Relaxed structures from a DFT study of the etch step (*Si)2(*SiCl)Si• + NF3(g) → (*Si)2(*SiCl)SiF + NF2(g) (the dangling bond taking F from NF3) on Si(100)-(2×1), with one Cl on each dimer atom

They can include metastable forms, forms that only their symmetry keeps from distorting, and reference structures, such as a clean host or a free molecule. Many lattices were held, and may come from another functional. Learned potentials proposed many of the starting structures, and made any amorphous part.

A slab (7 Cl, 3 F, 16 H, 1 N and 56 Si atoms, net moment 1 μB), relaxed in r2SCAN+rVV10 with the first 32 atoms held:
83
Lattice="10.8715 0 0 0 10.8715 0 0 0 27.5" pbc="T T F"
H 0.805 0.805 6.004
H 6.24 0.804 6
H 1.913 1.913 6.004
H 7.35 1.914 6
H 3.523 3.523 6.004
H 8.958 3.522 6
H 4.63 4.63 6.004
H 10.068 4.632 6
H 0.804 6.24 6
H 6.241 6.241 6.004
H 1.914 7.35 6
H 7.348 7.348 6.004
H 3.522 8.958 6
H 8.959 8.959 6.004
H 4.632 10.068 6
H 10.066 10.066 6.004
Si 0 0 6.927
Si 5.436 0 6.927
Si 2.718 2.718 6.927
Si 8.154 2.718 6.927
Si 0 5.436 6.927
Si 5.436 5.436 6.927
Si 2.718 8.154 6.927
Si 8.154 8.154 6.927
Si 4.077 1.359 8.286
Si 9.513 1.359 8.286
Si 1.359 4.077 8.286
Si 6.795 4.077 8.286
Si 4.077 6.795 8.286
Si 9.513 6.795 8.286
Si 1.359 9.513 8.286
Si 6.795 9.513 8.286
Si 8.129 0.024 9.641
Si 5.455 2.699 9.642
Si 10.85 2.739 9.64
Si 8.177 5.413 9.64
Si 2.696 5.457 9.641
Si 0.02 8.133 9.64
Si 5.415 8.175 9.64
Si 2.741 10.848 9.64
Si 1.359 1.357 10.916
Si 4.074 4.079 10.923
Si 6.797 6.795 10.916
Si 9.51 9.514 10.917
Si 6.792 1.361 11.075
Si 9.512 4.075 11.074
Si 1.357 6.795 11.071
Si 4.079 9.513 11.073
Si 10.868 0.003 12.235
Si 2.714 2.718 12.241
Si 5.435 5.439 12.239
Si 8.15 8.157 12.236
Si 5.433 0.004 12.473
Si 8.15 2.72 12.472
Si 10.869 5.437 12.467
Si 2.716 8.155 12.464
Si 9.574 1.294 13.719
Si 4.006 1.427 13.723
Si 1.42 4.016 13.719
Si 6.724 4.146 13.72
Si 4.136 6.733 13.716
Si 9.443 6.861 13.713
Si 6.859 9.45 13.72
Si 1.291 9.58 13.71
Si 2.207 0.502 14.927
Si 0.5 2.216 14.926
Si 4.923 3.231 14.934
Si 3.227 4.927 14.892
Si 7.647 5.943 14.927
Si 5.935 7.652 14.924
Si 10.37 8.655 14.921
Si 8.66 10.366 14.931
Cl 0.016 8.138 16.846
Cl 2.692 0.003 16.866
Cl 0.023 2.722 16.865
Cl 5.449 2.707 16.858
Cl 8.138 5.454 16.865
Cl 5.431 8.128 16.863
Cl 8.174 10.857 16.87
F 1.442 5.355 18.249
F 3.551 5.013 18.45
F 2.782 7.016 18.471
N 2.528 5.766 19.005

A slab (7 Cl, 3 F, 16 H, 1 N and 56 Si atoms, net moment 1 μB), relaxed in r2SCAN+rVV10 with the first 32 atoms held:
83
Lattice="10.8715 0 0 0 10.8715 0 0 0 27.5" pbc="T T F"
H 0.805 0.805 6.004
H 6.24 0.804 6
H 1.913 1.913 6.004
H 7.35 1.914 6
H 3.523 3.523 6.004
H 8.958 3.522 6
H 4.63 4.63 6.004
H 10.068 4.632 6
H 0.804 6.24 6
H 6.241 6.241 6.004
H 1.914 7.35 6
H 7.348 7.348 6.004
H 3.522 8.958 6
H 8.959 8.959 6.004
H 4.632 10.068 6
H 10.066 10.066 6.004
Si 0 0 6.927
Si 5.436 0 6.927
Si 2.718 2.718 6.927
Si 8.154 2.718 6.927
Si 0 5.436 6.927
Si 5.436 5.436 6.927
Si 2.718 8.154 6.927
Si 8.154 8.154 6.927
Si 4.077 1.359 8.286
Si 9.513 1.359 8.286
Si 1.359 4.077 8.286
Si 6.795 4.077 8.286
Si 4.077 6.795 8.286
Si 9.513 6.795 8.286
Si 1.359 9.513 8.286
Si 6.795 9.513 8.286
Si 8.131 0.022 9.641
Si 5.459 2.694 9.641
Si 10.85 2.74 9.64
Si 8.174 5.414 9.641
Si 2.696 5.457 9.64
Si 0.021 8.132 9.641
Si 5.414 8.176 9.64
Si 2.74 10.851 9.641
Si 1.36 1.362 10.919
Si 4.078 4.075 10.915
Si 6.792 6.795 10.919
Si 9.511 9.513 10.919
Si 6.796 1.357 11.076
Si 9.511 4.075 11.073
Si 1.359 6.795 11.072
Si 4.079 9.515 11.072
Si -0.001 0.002 12.237
Si 2.722 2.719 12.24
Si 5.435 5.431 12.238
Si 8.15 8.155 12.239
Si 8.156 2.714 12.472
Si 10.87 5.435 12.465
Si 2.719 8.156 12.462
Si 5.438 10.869 12.474
Si 9.58 1.29 13.724
Si 4.014 1.424 13.721
Si 1.422 4.013 13.715
Si 6.73 4.139 13.718
Si 4.14 6.73 13.712
Si 9.445 6.859 13.712
Si 6.861 9.445 13.729
Si 1.295 9.579 13.711
Si 2.214 0.501 14.929
Si 0.508 2.216 14.928
Si 4.933 3.223 14.931
Si 3.223 4.931 14.92
Si 7.653 5.936 14.929
Si 5.936 7.641 14.93
Si 10.377 8.648 14.925
Si 8.666 10.361 14.937
F 2.834 5.32 16.429
Cl 0.037 8.117 16.838
Cl 2.702 0 16.863
Cl 0.042 2.745 16.86
Cl 5.415 2.744 16.874
Cl 8.159 5.442 16.86
Cl 5.403 8.096 16.864
Cl 8.176 10.856 16.872
F 0.908 5.42 18.776
F 2.42 6.916 18.874
N 2.157 5.642 19.264

A slab (7 Cl, 3 F, 16 H, 1 N and 56 Si atoms, net moment 1 μB), relaxed in r2SCAN+rVV10 with the first 32 atoms held:
83
Lattice="10.8715 0 0 0 10.8715 0 0 0 27.5" pbc="T T F"
H 0.805 0.805 6.004
H 6.24 0.804 6
H 1.913 1.913 6.004
H 7.35 1.914 6
H 3.523 3.523 6.004
H 8.958 3.522 6
H 4.63 4.63 6.004
H 10.068 4.632 6
H 0.804 6.24 6
H 6.241 6.241 6.004
H 1.914 7.35 6
H 7.348 7.348 6.004
H 3.522 8.958 6
H 8.959 8.959 6.004
H 4.632 10.068 6
H 10.066 10.066 6.004
Si 0 0 6.927
Si 5.436 0 6.927
Si 2.718 2.718 6.927
Si 8.154 2.718 6.927
Si 0 5.436 6.927
Si 5.436 5.436 6.927
Si 2.718 8.154 6.927
Si 8.154 8.154 6.927
Si 4.077 1.359 8.286
Si 9.513 1.359 8.286
Si 1.359 4.077 8.286
Si 6.795 4.077 8.286
Si 4.077 6.795 8.286
Si 9.513 6.795 8.286
Si 1.359 9.513 8.286
Si 6.795 9.513 8.286
Si 8.13 0.024 9.641
Si 5.455 2.698 9.643
Si 10.851 2.738 9.64
Si 8.178 5.412 9.64
Si 2.696 5.457 9.641
Si 0.02 8.133 9.641
Si 5.416 8.174 9.64
Si 2.742 10.847 9.639
Si 1.359 1.355 10.914
Si 4.075 4.078 10.922
Si 6.798 6.795 10.915
Si 9.51 9.514 10.918
Si 6.793 1.36 11.076
Si 9.513 4.073 11.073
Si 1.357 6.795 11.071
Si 4.08 9.512 11.073
Si 10.869 0.004 12.237
Si 2.715 2.716 12.237
Si 5.436 5.44 12.239
Si 8.151 8.156 12.237
Si 5.434 0.001 12.472
Si 8.152 2.719 12.473
Si 10.868 5.437 12.466
Si 2.716 8.155 12.464
Si 9.577 1.293 13.723
Si 4.006 1.423 13.719
Si 1.417 4.011 13.713
Si 6.726 4.145 13.719
Si 4.138 6.734 13.716
Si 9.442 6.858 13.715
Si 6.86 9.448 13.722
Si 1.292 9.579 13.711
Si 2.21 0.5 14.929
Si 0.503 2.216 14.93
Si 4.927 3.223 14.926
Si 3.233 4.915 14.87
Si 7.647 5.94 14.93
Si 5.936 7.65 14.927
Si 10.371 8.652 14.92
Si 8.662 10.364 14.933
Cl 0.012 8.136 16.849
Cl 0.04 2.745 16.866
Cl 5.441 2.703 16.853
Cl 8.138 5.446 16.867
Cl 5.43 8.134 16.865
Cl 2.701 10.865 16.862
Cl 8.178 10.855 16.871
N 2.736 6.306 17.977
F 1.647 5.515 18.305
F 3.789 5.536 18.442
F 2.665 7.295 18.939

A slab (7 Cl, 3 F, 16 H, 1 N and 56 Si atoms, net moment 1 μB), relaxed in r2SCAN+rVV10 with the first 32 atoms held:
83
Lattice="10.8715 0 0 0 10.8715 0 0 0 27.5" pbc="T T F"
H 0.805 0.805 6.004
H 6.24 0.804 6
H 1.913 1.913 6.004
H 7.35 1.914 6
H 3.523 3.523 6.004
H 8.958 3.522 6
H 4.63 4.63 6.004
H 10.068 4.632 6
H 0.804 6.24 6
H 6.241 6.241 6.004
H 1.914 7.35 6
H 7.348 7.348 6.004
H 3.522 8.958 6
H 8.959 8.959 6.004
H 4.632 10.068 6
H 10.066 10.066 6.004
Si 0 0 6.927
Si 5.436 0 6.927
Si 2.718 2.718 6.927
Si 8.154 2.718 6.927
Si 0 5.436 6.927
Si 5.436 5.436 6.927
Si 2.718 8.154 6.927
Si 8.154 8.154 6.927
Si 4.077 1.359 8.286
Si 9.513 1.359 8.286
Si 1.359 4.077 8.286
Si 6.795 4.077 8.286
Si 4.077 6.795 8.286
Si 9.513 6.795 8.286
Si 1.359 9.513 8.286
Si 6.795 9.513 8.286
Si 8.13 0.024 9.641
Si 5.455 2.698 9.642
Si 10.85 2.739 9.64
Si 8.178 5.413 9.64
Si 2.696 5.458 9.641
Si 0.02 8.133 9.641
Si 5.415 8.175 9.64
Si 2.741 10.847 9.64
Si 1.358 1.356 10.915
Si 4.074 4.078 10.922
Si 6.797 6.795 10.915
Si 9.51 9.514 10.918
Si 6.793 1.36 11.076
Si 9.512 4.074 11.074
Si 1.357 6.795 11.072
Si 4.079 9.512 11.074
Si 10.868 0.003 12.237
Si 2.715 2.716 12.238
Si 5.435 5.438 12.238
Si 8.15 8.156 12.237
Si 5.434 0.002 12.473
Si 8.151 2.719 12.473
Si 10.87 5.436 12.467
Si 2.716 8.154 12.465
Si 9.577 1.295 13.722
Si 4.006 1.426 13.72
Si 1.422 4.014 13.715
Si 6.725 4.145 13.719
Si 4.137 6.731 13.717
Si 9.443 6.859 13.713
Si 6.86 9.449 13.722
Si 1.292 9.579 13.712
Si 2.208 0.502 14.929
Si 0.504 2.219 14.928
Si 4.925 3.226 14.931
Si 3.23 4.921 14.89
Si 7.647 5.94 14.927
Si 5.936 7.649 14.924
Si 10.369 8.653 14.92
Si 8.661 10.366 14.932
Cl 0 8.133 16.85
Cl 0.04 2.748 16.864
Cl 5.446 2.696 16.853
Cl 8.138 5.445 16.863
Cl 5.43 8.124 16.865
Cl 2.696 10.865 16.863
Cl 8.179 10.858 16.87
F 2.628 6.246 18.032
N 2.738 7.411 18.784
F 3.772 7.089 19.641
F 1.641 7.306 19.619

A slab (7 Cl, 3 F, 16 H, 1 N and 56 Si atoms, net moment 1 μB), relaxed in r2SCAN+rVV10 with the first 32 atoms held:
83
Lattice="10.8715 0 0 0 10.8715 0 0 0 27.5" pbc="T T F"
H 0.805 0.805 6.004
H 6.24 0.804 6
H 1.913 1.913 6.004
H 7.35 1.914 6
H 3.523 3.523 6.004
H 8.958 3.522 6
H 4.63 4.63 6.004
H 10.068 4.632 6
H 0.804 6.24 6
H 6.241 6.241 6.004
H 1.914 7.35 6
H 7.348 7.348 6.004
H 3.522 8.958 6
H 8.959 8.959 6.004
H 4.632 10.068 6
H 10.066 10.066 6.004
Si 0 0 6.927
Si 5.436 0 6.927
Si 2.718 2.718 6.927
Si 8.154 2.718 6.927
Si 0 5.436 6.927
Si 5.436 5.436 6.927
Si 2.718 8.154 6.927
Si 8.154 8.154 6.927
Si 4.077 1.359 8.286
Si 9.513 1.359 8.286
Si 1.359 4.077 8.286
Si 6.795 4.077 8.286
Si 4.077 6.795 8.286
Si 9.513 6.795 8.286
Si 1.359 9.513 8.286
Si 6.795 9.513 8.286
Si 8.13 0.023 9.641
Si 5.455 2.698 9.643
Si 10.85 2.738 9.64
Si 8.178 5.412 9.641
Si 2.697 5.457 9.64
Si 0.021 8.132 9.641
Si 5.416 8.175 9.64
Si 2.742 10.848 9.641
Si 1.358 1.356 10.916
Si 4.074 4.077 10.922
Si 6.798 6.796 10.916
Si 9.511 9.513 10.917
Si 6.793 1.36 11.075
Si 9.513 4.073 11.075
Si 1.359 6.794 11.071
Si 4.081 9.512 11.074
Si 10.869 0.001 12.236
Si 2.715 2.717 12.24
Si 5.437 5.437 12.238
Si 8.152 8.156 12.238
Si 5.437 0.001 12.475
Si 8.151 2.717 12.473
Si 0 5.435 12.467
Si 2.719 8.153 12.464
Si 9.576 1.29 13.721
Si 4.007 1.425 13.721
Si 1.42 4.012 13.721
Si 6.727 4.145 13.721
Si 4.141 6.731 13.717
Si 9.446 6.859 13.712
Si 6.863 9.448 13.726
Si 1.295 9.578 13.71
Si 2.211 0.5 14.928
Si 0.502 2.21 14.927
Si 4.929 3.223 14.932
Si 3.233 4.919 14.887
Si 7.653 5.94 14.928
Si 5.939 7.648 14.928
Si 10.377 8.649 14.919
Si 8.667 10.36 14.936
Cl 0.033 8.121 16.84
Cl 2.698 0.002 16.866
Cl 0.019 2.708 16.866
Cl 5.457 2.687 16.851
Cl 8.155 5.443 16.862
Cl 5.424 8.121 16.866
Cl 8.189 10.842 16.88
F 2.933 6.425 18.232
F 2.923 4.293 18.475
F 1.075 5.385 18.487
N 2.353 5.437 19.011

A slab (7 Cl, 3 F, 16 H, 1 N and 56 Si atoms, net moment 1 μB), relaxed in r2SCAN+rVV10 with the first 32 atoms held:
83
Lattice="10.8715 0 0 0 10.8715 0 0 0 27.5" pbc="T T F"
H 0.805 0.805 6.004
H 6.24 0.804 6
H 1.913 1.913 6.004
H 7.35 1.914 6
H 3.523 3.523 6.004
H 8.958 3.522 6
H 4.63 4.63 6.004
H 10.068 4.632 6
H 0.804 6.24 6
H 6.241 6.241 6.004
H 1.914 7.35 6
H 7.348 7.348 6.004
H 3.522 8.958 6
H 8.959 8.959 6.004
H 4.632 10.068 6
H 10.066 10.066 6.004
Si 0 0 6.927
Si 5.436 0 6.927
Si 2.718 2.718 6.927
Si 8.154 2.718 6.927
Si 0 5.436 6.927
Si 5.436 5.436 6.927
Si 2.718 8.154 6.927
Si 8.154 8.154 6.927
Si 4.077 1.359 8.286
Si 9.513 1.359 8.286
Si 1.359 4.077 8.286
Si 6.795 4.077 8.286
Si 4.077 6.795 8.286
Si 9.513 6.795 8.286
Si 1.359 9.513 8.286
Si 6.795 9.513 8.286
Si 8.13 0.023 9.641
Si 5.455 2.698 9.643
Si 10.85 2.739 9.64
Si 8.178 5.413 9.64
Si 2.696 5.457 9.64
Si 0.021 8.132 9.641
Si 5.415 8.175 9.64
Si 2.742 10.848 9.64
Si 1.358 1.356 10.915
Si 4.074 4.078 10.922
Si 6.798 6.795 10.916
Si 9.509 9.513 10.917
Si 6.792 1.359 11.075
Si 9.512 4.074 11.074
Si 1.358 6.794 11.072
Si 4.08 9.512 11.073
Si 10.869 0.001 12.234
Si 2.713 2.718 12.239
Si 5.437 5.437 12.237
Si 8.149 8.157 12.239
Si 5.435 0.001 12.474
Si 8.15 2.719 12.47
Si 10.87 5.436 12.467
Si 2.718 8.153 12.464
Si 9.575 1.291 13.715
Si 4.006 1.425 13.719
Si 1.42 4.014 13.721
Si 6.726 4.143 13.719
Si 4.141 6.731 13.714
Si 9.444 6.86 13.713
Si 6.859 9.447 13.726
Si 1.293 9.578 13.71
Si 2.21 0.5 14.926
Si 0.5 2.211 14.923
Si 4.926 3.224 14.93
Si 3.233 4.922 14.887
Si 7.651 5.938 14.928
Si 5.936 7.645 14.93
Si 10.37 8.654 14.919
Si 8.661 10.366 14.931
Cl 2.699 0.006 16.862
Cl 0.012 2.698 16.864
Cl 5.444 2.694 16.853
Cl 8.163 5.435 16.857
Cl 5.412 8.105 16.867
Cl 0.009 8.151 16.851
Cl 8.179 10.857 16.87
F 1.791 5.418 18.019
N 0.633 5.415 18.788
F 0.874 4.357 19.643
F 0.851 6.501 19.615
